Relaxed structures from a DFT study of one Ar atom in amorphous SiO2 of ordinary density, built by bond switching

They can include metastable forms, forms that only their symmetry keeps from distorting, and reference structures, such as a clean host or a free molecule. Many lattices were held, and may come from another functional. Learned potentials proposed many of the starting structures, and made any amorphous part.

A cell of the film with one added Ar (1 Ar, 72 O and 36 Si atoms), relaxed in r2SCAN+rVV10:
109
Lattice="11.4902 0.0023 0.0494 0.0017 11.7105 0.0344 0.0495 0.0341 11.5699" pbc="T T T"
O 4.95 4.192 0.207
O 2.591 5.86 0.203
Si 6.101 7.603 0.198
O 0.743 7.672 0.261
Si 1.283 2.065 0.362
Si 4.359 2.685 0.385
O 2.773 2.656 0.656
O 1.288 0.508 0.835
Si 8.183 4.189 1.13
O 5.127 6.684 1.097
O 0.229 3 1.174
Si 1.568 6.62 1.213
O 7.075 8.421 1.155
Si 6.858 1.531 1.435
Ar 4.655 10.807 1.355
O 9.651 4.702 1.549
Si 5.358 5.14 1.47
O 5.314 2.077 1.583
O 8.01 2.652 1.555
O 6.947 4.997 1.82
O 0.624 5.511 1.927
O 9.276 9.245 2.042
Si 11.112 4.244 2.086
O 2.404 7.477 2.328
Si 1.204 11.532 2.325
Si 7.821 8.72 2.527
O 2.104 10.187 2.525
O 11.15 11.069 2.59
O 7.186 0.549 2.65
O 4.376 4.709 2.655
O 0.16 8.468 2.829
Si 10.532 9.614 2.959
Si 1.73 8.716 3.132
O 1.67 0.986 3.3
O 7.091 9.828 3.434
O 7.883 7.416 3.483
O 10.891 3.793 3.635
Si 7.172 11.333 3.996
O 3.386 2.809 4.203
Si 4.201 4.2 4.164
O 10.072 9.629 4.496
Si 2.436 1.573 4.589
O 8.364 3.746 4.551
O 1.958 8.739 4.725
O 5.684 4.004 4.772
Si 9.937 3.607 4.938
O 3.331 5.351 4.878
O 5.834 11.59 4.853
O 8.487 11.594 4.929
Si 8.226 7.154 5.038
O 9.832 6.89 5.081
O 3.292 0.381 5.238
Si 7.118 4.305 5.441
Si 9.81 10.831 5.524
O 1.309 2.054 5.644
O 7.36 5.9 5.587
O 0.899 6.223 5.647
O 10.144 2.192 5.657
O 4.169 9.625 5.651
Si 4.544 11.207 5.73
O 11.185 11.658 5.728
O 7.832 8.394 6.002
O 10.367 4.625 6.122
Si 2.425 5.889 6.091
Si 10.835 6.165 6.123
Si 2.825 8.821 6.093
Si 11.42 1.442 6.278
O 3.089 7.294 6.587
O 7.131 3.571 6.884
O 9.568 10.152 6.962
O 2.411 4.722 7.205
Si 8.272 9.258 7.301
O 2.066 9.599 7.31
O 4.829 11.504 7.297
O 10.616 6.828 7.581
O 7.154 10.35 7.637
O 4.644 3.368 7.708
O 11.473 1.506 7.9
Si 6.192 3.37 8.182
Si 3.143 3.684 8.211
O 2.432 2.248 8.299
Si 5.706 10.56 8.273
O 5.083 9.063 8.412
O 8.604 8.3 8.546
Si 9.556 7.016 8.79
Si 1.214 1.386 8.914
O 8.63 5.713 8.917
Si 1.777 9.939 8.881
O 6.654 2.011 8.952
O 1.59 11.526 9.065
O 6.31 4.633 9.18
O 0.515 9.098 9.468
O 1.396 6.562 9.568
O 3.963 6.924 9.633
O 3.069 4.432 9.65
Si 4.301 8.505 9.712
O 5.787 11.316 9.69
O 2.991 9.435 9.841
Si 7.483 5.36 9.997
Si 6.066 1.105 10.17
Si 2.784 5.935 10.155
O 10.37 7.205 10.168
Si 0.413 7.675 10.254
O 0.897 2.035 10.367
O 4.679 1.834 10.623
O 6.969 6.711 10.721
O 5.253 8.713 10.988
O 8.094 4.353 11.096
O 7.016 0.978 11.484

A cell of the film with one added Ar (1 Ar, 72 O and 36 Si atoms), relaxed in r2SCAN+rVV10:
109
Lattice="11.4902 0.0023 0.0494 0.0017 11.7105 0.0344 0.0495 0.0341 11.5699" pbc="T T T"
O 2.538 5.823 0.221
O 4.925 4.167 0.255
Si 6.014 7.619 0.251
O 0.723 7.668 0.259
Si 1.217 2.068 0.366
Si 4.29 2.673 0.399
O 2.701 2.68 0.64
O 1.259 0.512 0.839
O 5.053 6.68 1.145
O 0.165 2.991 1.192
Si 8.098 4.197 1.169
Si 1.522 6.604 1.221
O 7.041 8.398 1.184
Si 6.76 1.516 1.47
Si 5.298 5.138 1.512
O 5.194 2.001 1.604
O 7.884 2.664 1.596
O 9.58 4.679 1.572
O 6.886 5.024 1.876
O 0.553 5.513 1.927
Si 11.049 4.24 2.099
O 9.239 9.263 2.07
O 2.373 7.451 2.33
Si 1.208 11.519 2.322
O 2.128 10.176 2.482
Si 7.788 8.717 2.553
O 11.154 11.061 2.609
O 7.1 0.531 2.677
O 4.312 4.685 2.683
O 0.149 8.478 2.82
Si 10.514 9.615 2.972
Si 1.725 8.716 3.114
O 1.681 0.959 3.31
O 7.863 7.417 3.51
O 7.034 9.816 3.454
O 10.844 3.805 3.653
Si 7.124 11.317 4.025
Si 4.154 4.192 4.199
O 3.367 2.788 4.253
O 10.062 9.615 4.513
Si 2.412 1.55 4.616
O 8.318 3.756 4.576
O 1.953 8.744 4.708
O 5.642 4.022 4.801
O 3.275 5.342 4.901
O 5.809 11.579 4.916
O 8.46 11.574 4.927
Si 9.892 3.606 4.954
O 9.797 6.879 5.11
Si 8.194 7.155 5.067
O 3.258 0.362 5.286
Si 7.076 4.315 5.47
Si 9.783 10.82 5.533
O 1.269 2.042 5.647
O 10.098 2.18 5.647
O 7.321 5.908 5.619
O 0.851 6.224 5.688
O 4.15 9.607 5.689
O 11.153 11.653 5.737
Si 4.512 11.192 5.779
O 7.805 8.397 6.031
Si 2.379 5.883 6.119
Si 2.789 8.814 6.096
O 10.328 4.609 6.151
Si 10.788 6.151 6.159
Si 11.375 1.44 6.279
O 3.046 7.29 6.603
O 7.089 3.579 6.913
O 9.539 10.155 6.978
O 2.372 4.713 7.229
Si 8.242 9.266 7.327
O 2.016 9.601 7.299
O 4.78 11.478 7.352
O 10.552 6.807 7.616
O 4.599 3.338 7.719
O 7.122 10.359 7.656
O 11.411 1.524 7.899
Si 6.144 3.368 8.205
Si 3.103 3.67 8.23
O 2.374 2.245 8.328
Si 5.682 10.548 8.318
O 5.094 9.043 8.497
O 8.572 8.319 8.581
Si 9.499 7.018 8.826
Si 1.141 1.386 8.922
Si 1.722 9.939 8.869
O 6.618 2.016 8.982
O 8.545 5.737 8.963
O 1.5 11.521 9.058
O 6.234 4.636 9.2
O 0.481 9.064 9.45
O 1.352 6.528 9.578
O 3.062 4.431 9.663
O 3.912 6.948 9.693
O 5.767 11.314 9.727
Si 4.25 8.53 9.778
O 2.946 9.471 9.831
Si 7.386 5.384 10.03
Si 6.018 1.11 10.195
Si 2.746 5.925 10.176
O 10.328 7.196 10.197
Si 0.378 7.655 10.257
O 0.814 2.031 10.376
Ar 9.733 11.252 10.502
O 4.624 1.839 10.627
O 6.842 6.738 10.729
O 7.996 4.386 11.138
O 5.137 8.756 11.103
O 6.946 0.975 11.521

A cell of the film (72 O and 36 Si atoms), relaxed in r2SCAN+rVV10:
108
Lattice="11.4902 0.0023 0.0494 0.0017 11.7105 0.0344 0.0495 0.0341 11.5699" pbc="T T T"
O 4.954 4.171 0.238
O 2.562 5.832 0.206
Si 6.045 7.624 0.232
O 0.743 7.673 0.25
Si 1.248 2.072 0.353
Si 4.32 2.676 0.386
O 2.732 2.683 0.631
O 1.284 0.516 0.826
O 5.083 6.684 1.123
O 0.193 2.997 1.173
Si 8.13 4.202 1.151
Si 1.548 6.611 1.209
O 7.071 8.403 1.168
Si 6.794 1.518 1.449
Si 5.328 5.142 1.493
O 5.228 2.003 1.586
O 7.917 2.668 1.571
O 9.61 4.684 1.561
O 6.916 5.027 1.858
O 0.583 5.516 1.917
Si 11.079 4.243 2.086
O 9.267 9.268 2.059
O 2.4 7.459 2.317
Si 1.234 11.525 2.311
Si 7.815 8.723 2.537
O 2.155 10.183 2.471
O 11.182 11.066 2.6
O 7.134 0.536 2.657
O 4.343 4.692 2.666
O 0.177 8.483 2.81
Si 10.542 9.619 2.963
Si 1.752 8.723 3.102
O 1.706 0.969 3.295
O 7.061 9.821 3.438
O 7.887 7.421 3.493
O 10.875 3.801 3.639
Si 7.152 11.323 4.007
O 3.393 2.797 4.235
Si 4.184 4.199 4.182
O 10.089 9.619 4.503
Si 2.439 1.559 4.6
O 8.349 3.759 4.561
O 1.979 8.752 4.697
O 5.672 4.025 4.783
Si 9.922 3.609 4.94
O 3.307 5.349 4.885
O 5.836 11.586 4.895
O 8.488 11.581 4.909
Si 8.223 7.158 5.049
O 9.825 6.881 5.087
O 3.285 0.37 5.267
Si 7.106 4.318 5.454
Si 9.809 10.827 5.519
O 1.297 2.049 5.633
O 10.127 2.185 5.64
O 7.35 5.912 5.602
O 0.881 6.232 5.665
O 4.175 9.616 5.677
O 11.181 11.658 5.723
Si 4.539 11.201 5.761
O 7.835 8.4 6.013
O 10.36 4.615 6.133
Si 2.407 5.891 6.101
Si 10.818 6.158 6.138
Si 2.816 8.821 6.085
Si 11.405 1.444 6.267
O 3.075 7.296 6.588
O 7.118 3.584 6.897
O 9.56 10.165 6.965
O 2.395 4.722 7.211
Si 8.267 9.27 7.31
O 2.041 9.601 7.292
O 4.807 11.491 7.332
O 10.581 6.816 7.593
O 7.142 10.358 7.635
O 4.627 3.356 7.701
O 11.447 1.525 7.887
Si 6.172 3.376 8.188
Si 3.131 3.683 8.213
O 2.409 2.254 8.31
Si 5.703 10.555 8.298
O 5.107 9.053 8.477
O 8.602 8.326 8.563
Si 9.529 7.023 8.805
Si 1.181 1.393 8.907
O 8.575 5.742 8.94
Si 1.749 9.944 8.862
O 6.639 2.02 8.963
O 1.544 11.53 9.046
O 6.267 4.64 9.187
O 0.497 9.087 9.45
O 3.082 4.442 9.647
O 1.387 6.555 9.561
O 3.948 6.951 9.681
O 5.788 11.319 9.708
Si 4.278 8.535 9.764
O 2.966 9.466 9.826
Si 7.42 5.392 10.012
Si 6.044 1.112 10.176
Si 2.774 5.937 10.161
O 10.358 7.197 10.176
Si 0.403 7.669 10.245
O 0.852 2.035 10.361
O 4.651 1.841 10.613
O 6.876 6.745 10.711
O 8.034 4.397 11.121
O 5.171 8.764 11.085
O 6.979 0.975 11.498

A cell of the film with one added Ar (1 Ar, 72 O and 36 Si atoms), relaxed in r2SCAN+rVV10:
109
Lattice="11.6134 0.1651 0.2211 0.1657 11.8812 -0.0289 0.2211 -0.0281 11.6669" pbc="T T T"
Si 5.829 10.795 0.429
O 10.482 6.249 0.662
Si 11.549 2.88 1.032
Si 1.111 9.702 0.957
Si 9.492 5.071 1.105
O 11.648 8.659 1.077
O 7.262 11.079 1.113
O 4.485 2.253 1.189
O 11.169 1.332 1.257
O 6.392 4.401 1.475
O 2.496 9.096 1.467
O 1.321 3.055 1.578
O 10.39 3.837 1.643
O 4.815 10.3 1.57
O 0.637 10.797 2.041
O 9.703 11.32 1.994
O 8.533 5.678 2.272
Si 8.161 11.621 2.322
Si 10.919 0.188 2.363
Si 3.774 9.378 2.39
O 7.812 1.344 2.525
O 4.34 7.887 2.688
Si 4.249 2.102 2.768
Si 7.149 4.991 2.783
O 3.389 0.751 3.017
Si 1.762 3.55 3.058
O 1.512 5.134 3.175
O 3.351 3.348 3.264
O 6.144 6.006 3.511
O 6.589 8.578 3.549
O 5.59 2.04 3.664
O 7.568 3.747 3.724
O 11.519 7.337 3.726
O 7.763 10.883 3.719
O 10.906 0.847 3.836
Si 7.199 2.179 3.775
Si 5.471 7.449 3.755
O 9.146 8.633 3.844
O 3.402 10.17 3.779
O 0.945 2.684 4.17
Si 1.049 6.254 4.225
Si 7.767 9.367 4.28
Si 3.229 11.711 4.281
Si 10.187 7.679 4.589
Si 0.368 1.253 4.686
O 2.245 7.204 4.742
O 1.566 0.168 4.84
O 7.861 1.546 5.098
O 9.55 6.242 5.086
O 4.829 7.496 5.235
O 4.093 0.245 5.482
O 0.388 5.472 5.494
Si 3.374 7.297 5.903
O 10.686 8.456 5.929
O 7.487 9.281 5.871
Si 10.462 5.496 6.234
O 11.202 1.61 6.308
O 10.086 3.98 6.51
Ar 7.012 4.743 6.595
Si 7.691 1.151 6.653
O 3.346 5.857 6.656
Si 4.847 0.38 6.899
O 3.113 8.544 6.926
O 6.112 1.419 6.951
O 8.13 11.479 7.009
Si 7.125 10.206 7.149
O 5.604 10.78 7.158
Si 10.287 2.56 7.253
O 8.794 1.977 7.494
Si 10.851 7.945 7.453
O 10.328 6.407 7.576
O 0.786 7.814 7.652
O 4.103 3.608 7.904
O 3.833 0.941 8.023
Si 3.813 5.19 8.041
Si 2.047 8.684 8.149
O 9.974 8.936 8.359
O 5.136 5.997 8.537
O 7.251 9.37 8.505
O 1.563 10.184 8.544
O 11.026 2.729 8.674
Si 3.592 2.346 8.797
O 2.012 2.574 8.953
O 2.688 5.43 9.202
Si 0.569 2.145 9.497
O 2.675 8.054 9.498
O 0.611 0.553 9.71
Si 0.818 10.851 9.84
Si 7.227 8.867 10.028
Si 10.156 9.115 9.954
Si 5.631 6.224 10.064
O 6.789 7.326 10.091
O 4.341 2.328 10.232
O 10.89 10.523 10.217
Si 2.797 6.643 10.286
O 11.109 7.886 10.407
O 6.292 4.865 10.585
O 8.711 9.051 10.655
O 0.29 2.917 10.89
O 4.294 6.593 10.939
O 6.181 9.659 10.945
O 1.579 10.398 11.193
O 6.797 2.479 11.309
O 1.585 6.51 11.342
O 5.386 0.212 11.357
Si 5.308 1.814 11.42
Si 7.15 4.03 11.646
O 8.727 4.442 11.603
Si 11.729 7.327 11.794

A cell of the film with one added Ar (1 Ar, 72 O and 36 Si atoms), relaxed in r2SCAN+rVV10:
109
Lattice="11.6134 0.1651 0.2211 0.1657 11.8812 -0.0289 0.2211 -0.0281 11.6669" pbc="T T T"
Si 5.791 10.818 0.435
O 10.525 6.178 0.695
Si 1.107 9.663 0.946
Si 11.576 2.85 1.021
O 11.652 8.622 0.994
Si 9.515 5.016 1.136
O 11.252 1.29 1.241
O 4.426 2.266 1.202
O 7.195 11.117 1.164
O 6.396 4.423 1.522
O 2.462 9.035 1.507
O 4.745 10.313 1.541
O 1.343 3.068 1.555
O 10.397 3.764 1.659
O 9.672 11.362 1.928
O 0.583 10.723 2.042
Si 10.913 0.162 2.338
O 8.576 5.636 2.311
Si 8.147 11.668 2.325
Si 3.749 9.374 2.396
O 7.808 1.393 2.529
O 4.362 7.903 2.69
Si 4.218 2.104 2.784
Si 7.166 5.01 2.825
O 3.361 0.753 3.029
Si 1.745 3.555 3.05
O 1.493 5.139 3.164
O 3.329 3.349 3.298
O 6.2 6.071 3.531
O 6.587 8.659 3.557
O 5.57 2.031 3.661
O 11.532 7.363 3.728
O 7.81 10.93 3.738
O 10.883 0.822 3.811
Si 7.174 2.198 3.79
O 7.518 3.773 3.803
Si 5.499 7.5 3.761
O 9.153 8.651 3.826
O 3.378 10.172 3.784
O 0.901 2.682 4.136
Si 1.056 6.265 4.22
Si 7.794 9.41 4.284
Si 3.197 11.71 4.29
Si 10.194 7.704 4.582
Si 0.329 1.252 4.663
O 2.267 7.197 4.735
O 1.531 0.172 4.839
O 7.841 1.544 5.097
O 9.555 6.269 5.082
O 4.851 7.533 5.237
O 4.055 0.245 5.497
O 0.391 5.487 5.49
Si 3.399 7.294 5.893
O 10.683 8.49 5.921
O 7.536 9.31 5.878
Si 10.464 5.522 6.23
O 11.15 1.627 6.275
O 10.071 4.013 6.518
O 3.396 5.844 6.627
Si 7.67 1.176 6.656
Si 4.835 0.372 6.901
O 6.087 1.427 6.944
O 3.134 8.531 6.926
O 8.136 11.515 7.03
O 5.615 10.778 7.132
Si 10.261 2.582 7.24
Si 7.146 10.231 7.153
Si 10.852 7.975 7.442
O 8.755 2.035 7.481
O 10.339 6.436 7.569
O 0.787 7.858 7.638
O 4.095 3.567 7.869
Si 3.856 5.158 8.005
O 3.836 0.909 8.051
Si 2.068 8.69 8.142
O 9.974 8.949 8.365
O 5.207 5.919 8.502
O 7.269 9.415 8.518
O 1.634 10.2 8.552
O 11.011 2.707 8.66
Si 3.576 2.329 8.79
O 1.992 2.543 8.928
O 2.724 5.415 9.155
Si 0.552 2.117 9.484
O 2.665 8.038 9.491
O 0.583 0.524 9.712
Si 0.876 10.825 9.86
Si 5.659 6.221 10.033
Si 7.238 8.893 10.034
Si 10.174 9.053 9.965
O 6.782 7.357 10.053
O 4.307 2.353 10.236
Si 2.809 6.615 10.251
O 10.992 10.4 10.267
Ar 8.822 0.683 10.371
O 11.054 7.756 10.378
O 6.334 4.9 10.616
O 8.725 9.05 10.666
O 0.285 2.896 10.877
O 4.309 6.583 10.89
O 6.197 9.684 10.957
O 1.653 10.409 11.22
O 1.595 6.453 11.301
O 5.351 0.234 11.356
Si 5.258 1.835 11.436
O 6.739 2.51 11.354
O 8.733 4.402 11.644
Si 7.143 4.043 11.691
Si 11.734 7.256 11.761

A cell of the film with one added Ar (1 Ar, 72 O and 36 Si atoms), relaxed in r2SCAN+rVV10:
109
Lattice="11.6134 0.1651 0.2211 0.1657 11.8812 -0.0289 0.2211 -0.0281 11.6669" pbc="T T T"
Si 5.76 10.795 0.441
O 10.499 6.224 0.658
Si 1.076 9.686 0.942
Si 11.538 2.898 0.964
O 11.608 8.654 1.035
Si 9.5 5.062 1.12
O 7.15 11.105 1.182
O 11.249 1.347 1.273
O 4.591 2.183 1.293
O 1.359 3.177 1.357
O 2.424 9.062 1.523
O 4.697 10.33 1.548
O 10.386 3.814 1.645
O 6.433 4.352 1.551
O 9.607 11.411 1.847
O 0.54 10.762 2.008
Si 10.849 0.177 2.301
O 8.564 5.662 2.308
Si 8.098 11.681 2.331
Si 3.714 9.388 2.415
O 7.71 1.395 2.573
O 4.339 7.919 2.696
Si 4.246 2.105 2.85
Si 7.176 5 2.84
Si 1.7 3.551 2.899
O 3.416 0.743 3.1
O 1.442 5.12 3.138
O 3.27 3.338 3.211
O 6.171 6.059 3.503
O 6.59 8.64 3.553
O 7.798 10.931 3.745
O 10.749 0.728 3.811
O 5.539 2.125 3.819
O 0.754 2.6 3.822
O 7.553 3.788 3.844
O 11.521 7.356 3.75
Si 5.485 7.494 3.752
O 3.347 10.172 3.813
Si 7.158 2.221 3.861
O 9.155 8.685 3.863
Si 1.023 6.22 4.226
Si 7.773 9.414 4.298
Si 3.164 11.708 4.335
Si 0.245 1.238 4.554
Si 10.19 7.724 4.606
O 1.472 0.194 4.779
O 2.26 7.101 4.773
O 7.853 1.545 5.145
O 9.512 6.307 5.104
O 4.84 7.52 5.23
O 0.329 5.437 5.478
O 3.959 0.219 5.605
Si 3.404 7.26 5.914
O 10.708 8.493 5.942
O 7.473 9.32 5.886
Ar 2.279 3.081 6.13
O 11.107 1.698 6.168
Si 10.405 5.53 6.242
O 9.959 4.036 6.537
Si 7.666 1.149 6.699
O 3.469 5.837 6.697
O 3.112 8.517 6.917
Si 4.804 0.382 6.972
O 6.078 1.413 6.958
O 8.1 11.484 7.086
Si 10.245 2.592 7.204
Si 7.097 10.206 7.191
O 5.576 10.783 7.21
O 8.777 1.98 7.53
Si 10.852 7.979 7.467
O 10.323 6.444 7.584
O 0.783 7.834 7.681
O 3.86 0.975 8.144
O 4.251 3.634 8.077
Si 3.936 5.215 8.105
Si 2.064 8.691 8.147
O 9.966 8.975 8.361
O 7.214 9.333 8.528
O 1.606 10.204 8.528
O 11.106 2.717 8.557
O 5.252 6.04 8.584
Si 3.635 2.385 8.92
O 2.054 2.638 9.06
O 2.771 5.473 9.219
Si 0.578 2.154 9.457
O 2.698 8.09 9.504
O 0.658 0.562 9.682
Si 0.865 10.861 9.831
Si 10.162 9.144 9.956
Si 5.681 6.254 10.136
Si 7.237 8.88 10.071
O 6.873 7.321 10.2
O 10.941 10.527 10.215
Si 2.832 6.686 10.3
O 4.323 2.366 10.376
O 11.064 7.867 10.389
O 6.261 4.872 10.688
O 8.721 9.145 10.668
O 11.753 3.072 11.037
O 4.324 6.664 10.966
O 6.163 9.643 10.98
O 1.612 10.395 11.193
O 5.369 0.203 11.324
O 6.822 2.469 11.339
O 1.589 6.534 11.318
Si 5.338 1.799 11.487
O 8.723 4.452 11.622
Si 7.156 4.018 11.702
Si 11.716 7.314 11.764

A cell of the film with one added Ar (1 Ar, 72 O and 36 Si atoms), relaxed in r2SCAN+rVV10:
109
Lattice="11.6134 0.1651 0.2211 0.1657 11.8812 -0.0289 0.2211 -0.0281 11.6669" pbc="T T T"
Si 5.805 10.794 0.409
O 10.472 6.26 0.56
Si 11.6 2.848 1
Si 9.523 5.061 1.046
Si 1.106 9.649 0.965
O 11.616 8.631 1.11
O 7.216 11.107 1.124
O 11.167 1.32 1.24
O 4.483 2.248 1.196
O 6.449 4.333 1.521
O 2.465 9.031 1.517
O 4.774 10.264 1.52
O 1.359 3.012 1.57
O 10.456 3.848 1.562
O 9.687 11.317 1.939
O 0.632 10.787 2
Si 10.907 0.169 2.329
O 8.593 5.638 2.25
Si 8.156 11.64 2.305
Si 3.769 9.345 2.388
O 7.828 1.366 2.517
O 4.343 7.855 2.68
Si 4.254 2.097 2.777
Si 7.211 4.979 2.8
O 3.393 0.746 3.026
Si 1.763 3.517 3.056
O 1.459 5.087 3.187
O 3.355 3.343 3.279
O 6.226 6.041 3.485
O 6.534 8.644 3.552
O 5.603 2.04 3.663
O 11.518 7.32 3.715
Si 5.486 7.446 3.743
O 9.097 8.582 3.749
O 7.794 10.896 3.708
O 10.888 0.81 3.808
Si 7.212 2.184 3.78
O 7.586 3.757 3.793
O 3.413 10.156 3.771
O 0.94 2.645 4.152
Si 1.023 6.221 4.234
Si 7.769 9.374 4.247
Si 3.216 11.693 4.277
Si 10.154 7.666 4.524
Si 0.343 1.222 4.66
O 2.263 7.121 4.73
O 1.542 0.135 4.824
O 9.528 6.217 5.02
O 7.874 1.518 5.085
O 4.844 7.437 5.223
O 4.062 0.231 5.49
O 0.338 5.494 5.525
O 10.609 8.529 5.832
O 7.536 9.28 5.846
Si 3.388 7.252 5.888
Si 10.399 5.532 6.237
O 11.145 1.624 6.253
Si 7.686 1.141 6.641
O 10.094 4.028 6.661
O 3.376 5.854 6.716
Si 4.849 0.356 6.889
O 6.106 1.402 6.918
O 3.095 8.538 6.85
O 8.141 11.476 7.013
Si 7.147 10.194 7.125
O 5.621 10.757 7.121
Si 10.271 2.534 7.27
Si 10.788 8.048 7.362
O 8.758 1.999 7.483
O 10.153 6.558 7.476
O 0.736 7.819 7.531
O 4.195 3.585 7.894
O 3.863 0.916 8.037
Si 3.923 5.169 8.066
Si 2.016 8.646 8.062
O 10.018 9.077 8.321
O 5.264 5.97 8.527
O 7.263 9.346 8.474
O 1.56 10.138 8.502
O 11.02 2.487 8.694
Si 3.611 2.342 8.771
O 2.022 2.6 8.824
O 2.853 5.364 9.284
Ar 11.575 5.24 9.398
O 2.657 7.985 9.381
Si 0.651 2.065 9.467
O 0.872 0.504 9.756
Si 0.901 10.809 9.836
Si 10.198 9.217 9.922
Si 7.27 8.886 10.012
Si 5.692 6.261 10.07
O 6.883 7.331 10.107
O 4.288 2.329 10.243
O 10.931 10.623 10.209
Si 2.85 6.657 10.275
O 11.163 7.999 10.382
O 8.753 9.131 10.62
O 6.27 4.899 10.671
O 0.396 2.83 10.864
O 4.356 6.723 10.906
O 6.209 9.672 10.917
O 1.628 10.257 11.17
O 5.349 0.209 11.342
O 6.766 2.477 11.284
O 1.619 6.566 11.32
Si 5.276 1.812 11.414
O 8.731 4.414 11.577
Si 7.151 4.011 11.664
Si 11.738 7.353 11.755

A cell of the film (72 O and 36 Si atoms), relaxed in r2SCAN+rVV10:
108
Lattice="11.6134 0.1651 0.2211 0.1657 11.8812 -0.0289 0.2211 -0.0281 11.6669" pbc="T T T"
Si 5.834 10.804 0.428
O 10.496 6.238 0.681
Si 1.114 9.706 0.943
Si 11.558 2.874 1.029
Si 9.506 5.059 1.128
O 11.67 8.648 1.052
O 7.255 11.126 1.12
O 4.493 2.214 1.181
O 11.194 1.323 1.253
O 2.506 9.114 1.448
O 6.42 4.352 1.518
O 1.337 3.059 1.559
O 4.814 10.338 1.576
O 10.406 3.824 1.662
O 0.623 10.778 2.043
O 9.695 11.34 1.993
O 8.548 5.653 2.302
Si 8.158 11.655 2.332
Si 10.922 0.187 2.362
Si 3.774 9.4 2.383
O 7.827 1.38 2.551
O 4.346 7.91 2.67
Si 4.25 2.097 2.763
Si 7.155 4.987 2.818
O 3.368 0.765 3.03
Si 1.774 3.554 3.041
O 3.366 3.362 3.236
O 1.512 5.136 3.168
O 6.146 6.032 3.498
O 6.587 8.604 3.551
O 5.586 2.026 3.667
O 11.504 7.331 3.724
Si 5.47 7.472 3.743
O 7.76 10.906 3.724
O 10.911 0.851 3.832
Si 7.19 2.191 3.807
O 7.532 3.768 3.813
O 9.146 8.658 3.841
O 3.389 10.179 3.776
O 0.962 2.684 4.152
Si 1.032 6.244 4.223
Si 7.767 9.39 4.282
Si 3.216 11.717 4.29
Si 10.177 7.693 4.588
Si 0.366 1.265 4.683
O 2.225 7.194 4.751
O 1.556 0.173 4.858
O 7.85 1.539 5.122
O 9.52 6.267 5.09
O 4.816 7.518 5.216
O 4.087 0.243 5.489
O 0.355 5.452 5.479
Si 3.37 7.297 5.895
O 10.688 8.466 5.925
O 7.497 9.293 5.875
Si 10.429 5.506 6.229
O 11.185 1.649 6.292
O 10.015 4 6.512
O 3.377 5.854 6.64
Si 7.682 1.15 6.678
Si 4.839 0.369 6.908
O 3.108 8.542 6.923
O 6.101 1.413 6.972
O 8.128 11.481 7.035
Si 10.266 2.584 7.249
Si 7.126 10.207 7.16
O 5.601 10.77 7.156
Si 10.847 7.951 7.449
O 8.784 1.981 7.515
O 10.321 6.415 7.572
O 0.782 7.814 7.649
O 4.083 3.573 7.868
O 3.821 0.915 8.035
Si 3.84 5.162 8.015
Si 2.042 8.685 8.145
O 9.972 8.938 8.362
O 5.199 5.906 8.514
O 7.248 9.379 8.521
O 1.556 10.184 8.542
O 11.03 2.764 8.656
Si 3.588 2.33 8.795
O 2.012 2.559 8.976
O 2.713 5.427 9.168
Si 0.553 2.148 9.49
O 2.67 8.053 9.492
O 0.563 0.552 9.683
Si 0.806 10.853 9.835
Si 5.651 6.193 10.047
Si 7.229 8.853 10.037
Si 10.156 9.093 9.958
O 6.793 7.313 10.062
O 4.362 2.336 10.218
O 10.89 10.498 10.233
Si 2.805 6.632 10.26
O 11.102 7.854 10.4
O 6.307 4.863 10.634
O 8.714 9.026 10.664
O 0.272 2.914 10.886
O 4.306 6.583 10.898
O 6.195 9.631 10.981
O 1.579 10.426 11.191
O 5.395 0.198 11.313
O 6.811 2.465 11.317
O 1.593 6.484 11.316
Si 5.319 1.801 11.406
O 8.742 4.429 11.627
Si 7.166 4.01 11.678
Si 11.739 7.306 11.784
